Relaxed structures: I-4 ZnGa2S4(100) on P4/nmm WO3(001)

1 cell of ZnGa2S4(100) on 2 of WO3(001), with [010] along [100]; the film is strained by +2.6% and +0.4% in the plane and −1.6% along its normal. The learned potential PET-MAD placed the film on the substrate, for up to three pairs of terminations. DFT then relaxed up to 6 Å on each side of the interface, with the rest of the substrate held and the rest of the film rigid, and the same atoms of each slab alone.

The strained slab of I-4 ZnGa2S4(100) alone (14 Ga, 28 S and 7 Zn atoms), relaxed in r2SCAN+rVV10:
49
Lattice="5.3025 0 0 0 10.6049 0 0 0 32" pbc="T T F"
S 2.067 5.35 6.721
S 4.812 2.605 6.845
Ga 0.829 4.05 7.956
Zn 3.144 6.193 8.431
Ga 3.764 1.78 8.539
S 4.752 10.543 9.41
S 2.06 2.728 9.546
S 2.076 8.002 9.459
S 4.841 5.22 9.562
Zn 0.815 1.254 10.831
Ga 0.772 6.658 10.801
Ga 3.431 9.264 10.798
S 2.119 5.271 12.05
S 4.73 2.685 12.082
S 4.817 8.024 12.126
S 2.12 10.524 12.185
Ga 3.449 1.335 13.4
Ga 0.796 3.976 13.401
Zn 3.449 6.62 13.403
S 4.782 10.556 14.643
S 2.174 2.701 14.719
S 2.072 8.007 14.68
S 4.767 5.253 14.76
Zn 0.798 1.317 16.001
Ga 0.798 6.637 15.998
Ga 3.448 9.279 15.999
S 2.13 5.254 17.241
S 4.723 2.704 17.278
S 4.825 8.003 17.317
S 2.116 10.555 17.358
Ga 3.449 1.335 18.596
Ga 0.796 3.976 18.597
Zn 3.449 6.62 18.599
S 4.777 10.527 19.816
S 2.166 2.683 19.915
S 2.083 8.022 19.875
S 4.777 5.272 19.953
Zn 0.782 1.257 21.167
Ga 0.826 6.654 21.198
Ga 3.469 9.264 21.204
S 2.061 5.218 22.443
S 4.837 2.728 22.452
S 4.83 8.003 22.542
S 2.138 10.542 22.588
Ga 3.129 1.771 23.46
Zn 3.764 6.203 23.563
Ga 0.766 4.043 24.029
S 2.088 2.603 25.157
S 4.824 5.337 25.269
